Relaxed structures from a DFT study of Zr on Ru's site at the antiphase boundary on (112) in RuAl (Pm-3m)

They can include metastable forms and reference structures, such as a clean host or a free molecule. Learned potentials proposed many of the starting structures, and made any amorphous part.

A guest at one site (Al80Ru79Zr), relaxed in r2SCAN:
160
Lattice="8.4377 0 0 0 10.334 0 0 -1.3438 24.4593" pbc="T T T"
Al 2.109 1.1 0.567
Al 6.328 1.1 0.567
Ru 2.109 3.683 0.573
Ru 6.329 3.683 0.573
Al 2.111 6.267 0.571
Al 6.327 6.267 0.571
Ru 2.111 8.85 0.573
Ru 6.327 8.85 0.573
Ru 0 1.955 1.785
Ru 4.219 1.956 1.786
Al 0 4.539 1.785
Al 4.219 4.541 1.779
Ru 0 7.124 1.785
Ru 4.219 7.124 1.786
Al 0 9.706 1.782
Al 4.219 9.706 1.78
Ru 2.111 0.227 2.997
Ru 6.327 0.227 2.997
Al 2.107 2.809 3.002
Al 6.33 2.809 3.002
Ru 2.11 5.393 3
Ru 6.328 5.393 3
Al 2.107 7.977 3.001
Al 6.331 7.977 3.001
Al 0 1.089 4.211
Al 4.219 1.088 4.213
Ru 0 3.669 4.216
Ru 4.219 3.669 4.204
Al 0 6.261 4.203
Al 4.219 6.254 4.211
Ru 0 8.841 4.212
Ru 4.219 8.836 4.208
Ru 2.106 1.943 5.43
Ru 6.332 1.943 5.43
Al 2.115 4.528 5.429
Al 6.322 4.528 5.429
Ru 2.111 7.116 5.427
Ru 6.327 7.116 5.427
Al 2.114 9.698 5.426
Al 6.324 9.698 5.426
Ru 0 0.221 6.635
Ru 4.219 0.224 6.634
Al 4.219 2.81 6.637
Ru 0 5.394 6.613
Ru 4.219 5.398 6.631
Al 0 7.971 6.644
Al 4.219 7.97 6.65
Al 0 2.796 6.669
Ru 2.109 8.831 7.847
Ru 6.329 8.831 7.847
Al 2.085 1.059 7.872
Al 6.352 1.059 7.872
Ru 2.105 3.653 7.85
Ru 6.333 3.653 7.85
Al 2.108 6.229 7.87
Al 6.329 6.229 7.87
Ru 4.219 1.873 9.048
Al 4.219 4.503 9.018
Al 0 4.565 8.976
Al 0 9.684 9.043
Al 4.219 9.653 9.038
Ru 0 7.11 9.078
Ru 4.219 7.087 9.095
Ru 0 1.952 9.231
Al 2.224 2.705 10.172
Al 6.213 2.705 10.172
Al 2.118 7.889 10.217
Al 6.32 7.889 10.217
Ru 2.126 0.123 10.422
Ru 6.312 0.123 10.422
Ru 2.118 5.302 10.416
Ru 6.32 5.302 10.416
Al 4.219 1.034 11.444
Al 0 6.254 11.388
Al 0 0.767 11.524
Ru 4.219 3.619 11.512
Al 4.219 6.198 11.466
Ru 4.219 8.789 11.55
Ru 0 8.705 11.551
Zr 0 3.507 11.676
Ru 2.109 9.29 12.846
Ru 6.329 9.29 12.846
Al 2.107 1.57 12.944
Al 6.33 1.57 12.944
Ru 2.16 4.178 12.879
Ru 6.278 4.178 12.879
Al 2.085 6.738 12.946
Al 6.353 6.738 12.946
Ru 0 2.406 14.049
Ru 4.219 2.451 13.952
Ru 0 7.638 14
Ru 4.219 7.611 13.957
Al 4.219 -0.14 14.149
Al 0 -0.165 14.2
Al 0 5.039 14.191
Al 4.219 5.037 14.195
Ru 2.118 0.657 15.28
Ru 6.32 0.657 15.28
Al 2.117 3.248 15.345
Al 6.32 3.248 15.345
Ru 2.104 5.848 15.3
Ru 6.334 5.848 15.3
Al 2.115 8.414 15.353
Al 6.323 8.414 15.353
Al 0 1.511 16.534
Al 4.219 1.524 16.509
Ru 0 4.092 16.542
Ru 4.219 4.096 16.54
Al 0 6.69 16.527
Al 4.219 6.693 16.519
Ru 4.219 9.26 16.536
Ru 0 9.256 16.556
Al 2.111 -0.21 17.735
Al 6.326 -0.21 17.735
Ru 2.111 2.364 17.745
Ru 6.327 2.364 17.745
Al 2.109 4.954 17.738
Al 6.329 4.954 17.738
Ru 2.11 7.534 17.758
Ru 6.328 7.534 17.758
Ru 0 0.639 18.965
Ru 4.219 0.638 18.958
Al 0 3.223 18.959
Al 4.219 3.221 18.958
Ru 0 5.81 18.964
Ru 4.219 5.808 18.961
Al 0 8.391 18.97
Al 4.219 8.391 18.959
Ru 2.112 -1.078 20.177
Ru 6.326 -1.078 20.177
Al 2.111 1.504 20.17
Al 6.327 1.504 20.17
Ru 2.11 4.088 20.176
Ru 6.328 4.088 20.176
Al 2.111 6.669 20.178
Al 6.327 6.669 20.178
Al 0 -0.224 21.391
Al 4.219 -0.22 21.388
Ru 0 2.36 21.387
Ru 4.219 2.362 21.388
Al 0 4.943 21.388
Al 4.219 4.946 21.388
Ru 0 7.527 21.391
Ru 4.219 7.53 21.388
Ru 2.11 0.633 22.599
Ru 6.328 0.633 22.599
Al 2.109 3.215 22.605
Al 6.329 3.215 22.605
Ru 2.108 5.799 22.602
Ru 6.329 5.799 22.602
Al 2.109 8.383 22.606
Al 6.329 8.383 22.606
Ru 0 -1.096 23.815
Ru 4.219 -1.096 23.814
Al 0 1.487 23.816
Al 4.219 1.488 23.816
Ru 0 4.072 23.816
Ru 4.219 4.071 23.814
Al 0 6.656 23.819
Al 4.219 6.654 23.816

A guest at one site (Al80Ru79Zr), relaxed in r2SCAN:
160
Lattice="8.4377 0 0 0 10.334 0 0 -1.3438 24.4593" pbc="T T T"
Al 2.109 1.097 0.572
Al 6.328 1.096 0.56
Ru 2.109 3.685 0.559
Ru 6.328 3.68 0.574
Al 2.109 6.264 0.568
Al 6.328 6.262 0.563
Ru 2.109 8.846 0.569
Ru 6.328 8.844 0.571
Ru 4.224 1.948 1.782
Ru 8.433 1.948 1.782
Al 0.004 4.533 1.78
Al 4.215 4.533 1.78
Ru 4.221 7.113 1.783
Ru 8.436 7.113 1.783
Al 0.003 9.697 1.783
Al 4.216 9.697 1.783
Ru 2.109 0.223 3.001
Ru 6.328 0.221 2.981
Al 2.109 2.819 2.961
Al 6.328 2.803 3.005
Ru 2.109 5.394 2.997
Ru 6.328 5.387 2.993
Al 2.109 7.975 2.997
Al 6.328 7.972 3.001
Al 4.234 1.073 4.213
Al 8.423 1.073 4.213
Ru 0.001 3.66 4.207
Ru 4.218 3.66 4.207
Al 4.223 6.243 4.217
Al 8.433 6.243 4.217
Ru 0.004 8.823 4.209
Ru 4.215 8.823 4.209
Ru 6.328 1.948 5.436
Ru 2.109 1.963 5.359
Al 2.109 4.531 5.432
Al 6.328 4.518 5.432
Ru 2.109 7.103 5.425
Ru 6.328 7.102 5.429
Al 2.109 9.69 5.444
Al 6.328 9.705 5.399
Ru 4.22 0.208 6.641
Ru 8.437 0.208 6.641
Ru 4.221 5.37 6.645
Ru 8.436 5.37 6.645
Al 0.035 7.942 6.642
Al 4.183 7.942 6.642
Al 0.006 2.783 6.66
Al 4.213 2.783 6.66
Al 2.109 1.155 7.679
Ru 6.328 8.745 7.771
Al 6.328 1.041 7.872
Ru 6.328 3.619 7.869
Ru 2.109 3.668 7.863
Al 2.109 6.223 7.868
Al 6.328 6.176 7.883
Ru 2.109 8.878 8.013
Al 4.403 9.593 8.96
Al 8.254 9.593 8.96
Al 4.229 4.485 9.052
Al 8.428 4.485 9.052
Ru 4.22 7.057 9.107
Ru 8.437 7.057 9.107
Ru 0.06 1.846 9.191
Ru 4.159 1.846 9.191
Al 6.328 2.703 10.243
Al 2.109 2.865 10.233
Al 6.328 7.856 10.206
Zr 2.109 0.052 10.267
Al 2.109 7.682 10.299
Ru 6.328 0.104 10.411
Ru 6.328 5.285 10.44
Ru 2.109 5.286 10.453
Al 4.224 6.201 11.469
Al 8.432 6.201 11.469
Ru 4.238 8.825 11.492
Ru 8.419 8.825 11.492
Al 4.346 1.073 11.592
Al 8.31 1.073 11.592
Ru 4.224 3.638 11.571
Ru 8.432 3.638 11.571
Ru 6.328 9.348 12.836
Ru 2.109 9.366 12.817
Ru 2.109 4.12 12.871
Ru 6.328 4.142 12.855
Al 6.328 6.747 12.943
Al 2.109 1.59 13.009
Al 2.109 6.726 12.958
Al 6.328 1.603 13.081
Ru 4.222 7.644 13.935
Ru 8.435 7.644 13.935
Ru 0 2.474 13.999
Ru 4.219 2.474 13.999
Al 4.223 -0.126 14.183
Al 8.434 -0.126 14.183
Al 0.001 5.055 14.159
Al 4.218 5.055 14.159
Ru 2.109 0.674 15.297
Ru 6.328 0.666 15.332
Ru 2.109 5.842 15.277
Ru 6.328 5.844 15.272
Al 2.109 8.423 15.321
Al 6.328 8.419 15.336
Al 2.109 3.256 15.374
Al 6.328 3.261 15.373
Al 0.003 1.533 16.53
Al 4.216 1.533 16.53
Ru 0.001 4.111 16.538
Ru 4.218 4.111 16.538
Al 0 6.704 16.499
Al 4.218 6.704 16.499
Ru 0.001 9.264 16.534
Ru 4.218 9.264 16.534
Al 2.109 -0.211 17.738
Al 2.109 4.963 17.732
Al 6.328 4.964 17.73
Ru 2.109 7.537 17.737
Ru 6.328 7.535 17.742
Al 6.328 -0.215 17.751
Ru 2.109 2.369 17.759
Ru 6.328 2.371 17.759
Ru 0.002 0.642 18.961
Ru 4.217 0.642 18.961
Al 0 3.229 18.958
Al 4.218 3.229 18.958
Ru -0.001 5.813 18.953
Ru 4.219 5.813 18.953
Al 0 8.393 18.956
Al 4.219 8.393 18.956
Ru 2.109 -1.08 20.173
Ru 6.328 -1.081 20.179
Al 2.109 1.504 20.177
Al 6.328 1.503 20.175
Ru 2.109 4.093 20.171
Ru 6.328 4.091 20.173
Al 2.109 6.674 20.166
Al 6.328 6.672 20.168
Al 0.001 -0.221 21.387
Al 4.218 -0.221 21.387
Ru -0.001 2.363 21.386
Ru 4.219 2.363 21.386
Al 0 4.947 21.383
Al 4.219 4.947 21.383
Ru 0 7.529 21.385
Ru 4.219 7.529 21.385
Ru 2.109 0.633 22.602
Ru 6.328 0.632 22.599
Al 2.109 3.218 22.595
Al 6.328 3.215 22.603
Ru 2.109 5.801 22.597
Ru 6.328 5.8 22.597
Al 2.109 8.383 22.602
Al 6.328 8.382 22.606
Ru 0.002 -1.099 23.814
Ru 4.217 -1.099 23.814
Al 4.222 1.484 23.814
Al 8.435 1.484 23.814
Ru 0.001 4.068 23.811
Ru 4.218 4.068 23.811
Al 0 6.651 23.814
Al 4.219 6.651 23.814

A guest at one site (Al80Ru79Zr), relaxed in r2SCAN:
160
Lattice="8.4377 0 0 0 10.334 0 0 -1.3438 24.4593" pbc="T T T"
Al 2.106 1.096 0.566
Al 6.331 1.096 0.566
Ru 2.114 3.681 0.563
Ru 6.324 3.681 0.563
Al 2.107 6.266 0.565
Al 6.331 6.266 0.565
Ru 2.112 8.846 0.57
Ru 6.326 8.846 0.57
Al 0 4.562 1.731
Ru 0 1.962 1.782
Ru 4.219 1.958 1.766
Al 4.219 4.541 1.784
Ru 0 7.134 1.784
Ru 4.219 7.125 1.783
Al 0 9.713 1.78
Al 4.219 9.71 1.785
Ru 2.106 0.23 2.995
Ru 6.332 0.23 2.995
Al 2.126 2.812 2.995
Al 6.312 2.812 2.995
Ru 2.107 5.402 2.994
Ru 6.331 5.402 2.994
Al 2.111 7.983 3.01
Al 6.327 7.983 3.01
Ru 0 3.715 4.121
Al 0 1.105 4.219
Al 4.219 1.106 4.188
Ru 4.219 3.687 4.216
Al 0 6.284 4.223
Al 4.219 6.258 4.226
Ru 4.219 8.844 4.215
Ru 0 8.851 4.212
Ru 2.116 1.954 5.425
Ru 6.321 1.954 5.425
Al 2.106 4.537 5.436
Al 6.332 4.537 5.436
Ru 2.114 7.116 5.439
Ru 6.324 7.116 5.439
Al 2.078 9.697 5.43
Al 6.36 9.697 5.43
Al 0 2.913 6.415
Ru 4.219 0.182 6.577
Al 4.219 2.801 6.656
Ru 0 5.419 6.653
Ru 4.219 5.372 6.666
Al 4.219 7.946 6.665
Al 0 7.996 6.652
Ru 0 0.331 6.763
Al 2.278 0.997 7.801
Al 6.16 0.997 7.801
Ru 2.017 3.592 7.934
Ru 6.42 3.592 7.934
Al 2.116 6.232 7.893
Al 6.321 6.232 7.893
Ru 2.109 8.821 7.865
Ru 6.328 8.821 7.865
Zr 0 1.986 9.024
Al 4.219 9.683 9.042
Ru 4.219 1.944 9.113
Al 4.219 4.53 9.063
Al 0 4.723 9.073
Ru 0 7.125 9.132
Ru 4.219 7.101 9.123
Al 0 9.553 9.066
Al 2.123 7.911 10.253
Al 6.315 7.911 10.253
Ru 2.073 0.193 10.427
Ru 6.364 0.193 10.427
Al 2.247 2.775 10.384
Al 6.191 2.775 10.384
Ru 2.108 5.335 10.469
Ru 6.33 5.335 10.469
Al 4.219 1.074 11.46
Ru 0 3.615 11.496
Al 0 6.224 11.478
Al 4.219 6.278 11.459
Ru 4.219 8.862 11.546
Al 0 0.986 11.648
Ru 4.219 3.715 11.598
Ru 0 8.807 11.552
Ru 2.106 9.274 12.838
Ru 6.332 9.274 12.838
Ru 2.083 4.092 12.875
Ru 6.355 4.092 12.875
Al 2.11 6.685 12.945
Al 6.327 6.685 12.945
Al 2.137 1.523 12.983
Al 6.301 1.523 12.983
Ru 0 2.419 13.939
Ru 0 7.596 13.948
Ru 4.219 7.612 13.938
Ru 4.219 2.443 13.975
Al 0 -0.171 14.189
Al 4.219 -0.145 14.153
Al 0 5.012 14.164
Al 4.219 5.029 14.152
Ru 2.113 0.634 15.291
Ru 6.325 0.634 15.291
Ru 2.11 5.808 15.275
Ru 6.328 5.808 15.275
Al 2.109 8.383 15.338
Al 6.329 8.383 15.338
Al 2.104 3.215 15.355
Al 6.334 3.215 15.355
Al 0 1.506 16.506
Al 4.219 1.505 16.515
Ru 0 4.078 16.532
Ru 4.219 4.078 16.526
Al 0 6.672 16.503
Al 4.219 6.673 16.5
Ru 0 9.239 16.537
Ru 4.219 9.24 16.526
Al 2.112 -0.234 17.733
Al 6.325 -0.234 17.733
Ru 2.108 2.344 17.745
Ru 6.33 2.344 17.745
Al 2.111 4.934 17.726
Al 6.326 4.934 17.726
Ru 2.11 7.511 17.74
Ru 6.327 7.511 17.74
Al 4.219 3.207 18.948
Ru 0 5.792 18.947
Ru 4.219 5.792 18.95
Al 4.219 8.374 18.95
Ru 0 0.622 18.951
Ru 4.219 0.624 18.956
Al 0 3.207 18.952
Al 0 8.372 18.956
Ru 2.11 -1.094 20.17
Ru 6.327 -1.094 20.17
Al 2.108 1.488 20.168
Al 6.33 1.488 20.168
Ru 2.11 4.075 20.166
Ru 6.328 4.075 20.166
Al 2.109 6.656 20.166
Al 6.329 6.656 20.166
Al 0 -0.232 21.38
Al 4.219 -0.233 21.383
Ru 0 2.353 21.381
Ru 4.219 2.351 21.378
Al 0 4.938 21.372
Al 4.219 4.935 21.38
Ru 0 7.519 21.383
Ru 4.219 7.518 21.38
Ru 2.108 0.624 22.596
Ru 6.33 0.624 22.596
Al 2.113 3.208 22.595
Al 6.325 3.208 22.595
Ru 2.109 5.792 22.594
Ru 6.329 5.792 22.594
Al 2.11 8.374 22.599
Al 6.328 8.374 22.599
Ru 0 -1.1 23.809
Ru 4.219 -1.103 23.811
Al 0 1.485 23.811
Al 4.219 1.483 23.802
Ru 0 4.073 23.795
Ru 4.219 4.067 23.812
Al 4.219 6.649 23.81
Al 0 6.652 23.813

A guest at one site (Al80Ru79Zr), relaxed in r2SCAN:
160
Lattice="8.4377 0 0 0 10.334 0 0 -1.3438 24.4593" pbc="T T T"
Al 2.27 1.025 0.47
Al 6.168 1.025 0.47
Ru 2.025 3.611 0.619
Ru 6.413 3.611 0.619
Al 2.119 6.248 0.569
Al 6.319 6.248 0.569
Ru 2.117 8.83 0.563
Ru 6.321 8.83 0.563
Zr 0 1.967 1.794
Ru 4.219 1.963 1.793
Al 4.219 4.544 1.791
Al 0 4.724 1.791
Ru 0 7.132 1.793
Ru 4.219 7.13 1.791
Al 0 9.541 1.789
Al 4.219 9.717 1.789
Ru 2.025 0.314 2.968
Ru 6.412 0.314 2.968
Ru 2.117 5.429 3.022
Ru 6.32 5.429 3.022
Al 2.119 8.012 3.017
Al 6.318 8.012 3.017
Al 2.272 2.9 3.117
Al 6.166 2.9 3.117
Ru 0 3.616 4.138
Al 4.219 1.119 4.231
Al 0 6.261 4.243
Al 4.219 6.316 4.229
Ru 0 8.839 4.245
Ru 4.219 8.88 4.231
Ru 4.219 3.749 4.314
Al 0 1.036 4.437
Al 2.106 9.734 5.449
Al 6.331 9.734 5.449
Ru 2.118 1.979 5.478
Ru 6.32 1.979 5.478
Al 2.074 4.57 5.463
Al 6.364 4.57 5.463
Ru 2.113 7.149 5.46
Ru 6.325 7.149 5.46
Ru 0 0.234 6.745
Ru 4.219 0.251 6.667
Al 0 2.834 6.676
Al 4.219 2.825 6.712
Ru 0 5.429 6.681
Ru 4.219 5.425 6.665
Al 0 7.991 6.681
Al 4.219 8.008 6.676
Al 2.122 1.105 7.917
Al 6.315 1.105 7.917
Ru 2.107 3.703 7.891
Ru 6.331 3.703 7.891
Al 2.114 6.272 7.906
Al 6.323 6.272 7.906
Ru 2.108 8.864 7.888
Ru 6.33 8.864 7.888
Ru 0 1.972 9.137
Al 0 4.559 9.073
Al 4.219 4.566 9.067
Ru 0 7.135 9.133
Ru 4.219 7.142 9.137
Al 0 9.714 9.106
Al 4.219 9.731 9.065
Ru 4.219 1.976 9.151
Al 2.106 2.756 10.264
Al 6.332 2.756 10.264
Al 2.108 7.921 10.26
Al 6.33 7.921 10.26
Ru 2.112 0.175 10.47
Ru 6.326 0.175 10.47
Ru 2.11 5.342 10.467
Ru 6.328 5.342 10.467
Al 0 1.104 11.459
Al 4.219 1.104 11.47
Al 0 6.269 11.457
Al 4.219 6.272 11.46
Ru 0 3.693 11.562
Ru 4.219 3.695 11.558
Ru 0 8.854 11.565
Ru 4.219 8.86 11.558
Ru 2.11 4.06 12.841
Ru 6.327 4.06 12.841
Ru 2.11 9.227 12.843
Ru 6.327 9.227 12.843
Al 2.107 1.483 12.942
Al 6.33 1.483 12.942
Al 2.109 6.65 12.939
Al 6.329 6.65 12.939
Ru 0 2.412 13.936
Ru 4.219 2.412 13.933
Ru 0 7.58 13.937
Ru 4.219 7.58 13.933
Al 0 -0.166 14.137
Al 4.219 -0.168 14.138
Al 0 5.003 14.129
Al 4.219 5 14.136
Ru 2.109 0.61 15.264
Ru 6.328 0.61 15.264
Al 2.112 3.189 15.328
Al 6.326 3.189 15.328
Ru 2.109 5.778 15.262
Ru 6.329 5.778 15.262
Al 2.111 8.355 15.331
Al 6.327 8.355 15.331
Al 0 1.482 16.488
Al 4.219 1.486 16.48
Ru 0 4.057 16.501
Ru 4.219 4.056 16.512
Al 4.219 6.65 16.485
Al 0 6.65 16.486
Ru 0 9.22 16.508
Ru 4.219 9.221 16.513
Al 2.105 -0.257 17.711
Al 6.332 -0.257 17.711
Ru 2.112 2.323 17.722
Ru 6.325 2.323 17.722
Al 2.108 4.912 17.71
Al 6.33 4.912 17.71
Ru 2.111 7.487 17.726
Ru 6.327 7.487 17.726
Ru 0 0.609 18.935
Ru 4.219 0.607 18.918
Al 0 3.204 18.897
Al 4.219 3.189 18.936
Ru 0 5.779 18.932
Ru 4.219 5.773 18.933
Al 0 8.36 18.929
Al 4.219 8.357 18.936
Al 2.124 1.47 20.145
Al 6.314 1.47 20.145
Ru 2.109 4.059 20.15
Ru 6.329 4.059 20.15
Ru 2.105 9.221 20.148
Ru 6.332 9.221 20.148
Al 2.113 6.638 20.157
Al 6.324 6.638 20.157
Al 4.219 -0.232 21.338
Ru 0 2.365 21.294
Al 0 -0.241 21.375
Ru 4.219 2.351 21.372
Al 0 4.937 21.37
Al 4.219 4.923 21.374
Ru 0 7.504 21.357
Ru 4.219 7.509 21.369
Ru 2.119 0.616 22.567
Ru 6.319 0.616 22.567
Al 2.104 3.195 22.598
Al 6.334 3.195 22.598
Ru 2.112 5.778 22.584
Ru 6.325 5.778 22.584
Al 2.075 8.357 22.583
Al 6.363 8.357 22.583
Al 0 1.555 23.607
Ru 4.219 -1.161 23.729
Al 4.219 1.468 23.815
Ru 4.219 4.04 23.808
Ru 0 4.082 23.797
Al 4.219 6.608 23.811
Al 0 6.662 23.8
Ru 0 -1.03 23.9

A guest at one site (Al80Ru79Zr), relaxed in r2SCAN:
160
Lattice="8.4377 0 0 0 10.334 0 0 -1.3438 24.4593" pbc="T T T"
Al 2.109 0.926 0.574
Al 6.328 1.104 0.572
Zr 2.109 3.686 0.577
Ru 6.328 3.684 0.576
Al 6.328 6.265 0.576
Al 2.109 6.444 0.574
Ru 2.109 8.852 0.576
Ru 6.328 8.851 0.576
Ru 0.084 2.036 1.751
Ru 4.134 2.036 1.751
Ru 4.226 7.151 1.805
Ru 8.43 7.151 1.805
Al 4.228 9.733 1.795
Al 8.429 9.733 1.795
Al 4.382 4.623 1.895
Al 8.275 4.623 1.895
Ru 2.109 5.333 2.922
Ru 2.109 0.223 3.029
Ru 6.328 0.264 3.014
Al 6.328 2.836 3.015
Al 2.109 7.977 3.028
Al 6.328 8.031 3.015
Ru 6.328 5.466 3.098
Al 2.109 2.75 3.224
Al 0.003 1.114 4.228
Al 4.216 1.114 4.228
Al 0.036 6.285 4.242
Al 4.183 6.285 4.242
Ru 4.222 8.863 4.239
Ru 8.434 8.863 4.239
Ru 4.228 3.692 4.257
Ru 8.429 3.692 4.257
Al 2.109 4.556 5.45
Ru 2.109 1.946 5.54
Ru 6.328 1.964 5.456
Al 6.328 4.547 5.489
Ru 2.109 7.144 5.472
Ru 6.328 7.141 5.458
Al 2.109 9.71 5.456
Al 6.328 9.729 5.45
Ru 0.001 0.263 6.67
Ru 4.218 0.263 6.67
Al 4.235 2.844 6.69
Al 8.422 2.844 6.69
Ru 0.004 5.434 6.673
Ru 4.215 5.434 6.673
Al 4.223 8.009 6.679
Al 8.434 8.009 6.679
Al 6.328 1.104 7.906
Ru 2.109 3.695 7.883
Ru 6.328 3.699 7.903
Al 2.109 6.265 7.915
Al 6.328 6.269 7.909
Ru 2.109 8.858 7.884
Ru 6.328 8.865 7.884
Al 2.109 1.084 7.95
Ru 4.222 1.976 9.137
Ru 8.435 1.976 9.137
Al 0.004 4.568 9.067
Al 4.215 4.568 9.067
Ru -0.001 7.146 9.134
Ru 4.22 7.146 9.134
Al 0.001 9.731 9.065
Al 4.218 9.731 9.065
Al 2.109 2.756 10.26
Al 6.328 2.752 10.27
Al 2.109 7.923 10.26
Al 6.328 7.921 10.261
Ru 2.109 0.172 10.467
Ru 6.328 0.173 10.46
Ru 2.109 5.343 10.466
Ru 6.328 5.342 10.462
Al 4.22 1.104 11.457
Al 8.437 1.104 11.457
Al 4.221 6.273 11.455
Al 8.435 6.273 11.455
Ru 0.002 3.695 11.556
Ru 4.217 3.695 11.556
Ru 0 8.862 11.556
Ru 4.219 8.862 11.556
Ru 2.109 4.057 12.839
Ru 6.328 4.057 12.837
Ru 2.109 9.225 12.841
Ru 6.328 9.225 12.837
Al 2.109 1.48 12.937
Al 6.328 1.478 12.94
Al 2.109 6.649 12.931
Al 6.328 6.646 12.939
Ru 0 2.41 13.931
Ru 4.219 2.41 13.931
Ru 0.001 7.578 13.929
Ru 4.218 7.578 13.929
Al 4.22 -0.17 14.134
Al 8.437 -0.17 14.134
Al 4.221 4.999 14.131
Al 8.435 4.999 14.131
Ru 2.109 0.609 15.258
Ru 6.328 0.608 15.261
Al 2.109 3.187 15.327
Al 6.328 3.189 15.319
Ru 2.109 5.779 15.252
Ru 6.328 5.778 15.262
Al 2.109 8.354 15.328
Al 6.328 8.353 15.325
Al 0.003 1.48 16.484
Al 4.216 1.48 16.484
Ru 4.222 4.053 16.504
Ru 8.435 4.053 16.504
Al 0.002 6.649 16.483
Al 4.217 6.649 16.483
Ru 4.22 9.217 16.508
Ru 8.436 9.217 16.508
Al 2.109 -0.253 17.704
Al 6.328 -0.254 17.711
Ru 2.109 2.323 17.724
Ru 6.328 2.324 17.708
Al 2.109 4.926 17.672
Al 6.328 4.912 17.712
Ru 2.109 7.494 17.723
Ru 6.328 7.49 17.723
Ru 0.004 0.601 18.928
Ru 4.214 0.601 18.928
Al 4.233 3.185 18.925
Al 8.424 3.185 18.925
Ru 0.001 5.774 18.93
Ru 4.218 5.774 18.93
Al 4.222 8.354 18.937
Al 8.434 8.354 18.937
Al 6.328 1.486 20.122
Ru 2.109 4.087 20.076
Ru 2.109 9.225 20.141
Ru 6.328 -1.105 20.153
Al 2.109 1.478 20.161
Ru 6.328 4.072 20.156
Al 6.328 6.641 20.159
Al 2.109 6.656 20.155
Ru 4.228 2.339 21.35
Ru 8.428 2.339 21.35
Al 0.035 -0.252 21.363
Al 4.184 -0.252 21.363
Al 0.005 4.919 21.378
Al 4.214 4.919 21.378
Ru 4.222 7.501 21.367
Ru 8.434 7.501 21.367
Al 2.109 3.277 22.39
Ru 6.328 0.562 22.512
Al 6.328 3.191 22.598
Ru 2.109 5.804 22.58
Ru 6.328 5.763 22.592
Al 6.328 8.33 22.597
Al 2.109 8.383 22.584
Ru 2.109 0.693 22.685
Al 4.38 1.406 23.712
Al 8.277 1.406 23.712
Ru 4.226 -1.122 23.802
Ru 8.43 -1.122 23.802
Al 4.228 6.629 23.811
Al 8.429 6.629 23.811
Ru 0.084 3.992 23.858
Ru 4.135 3.992 23.858
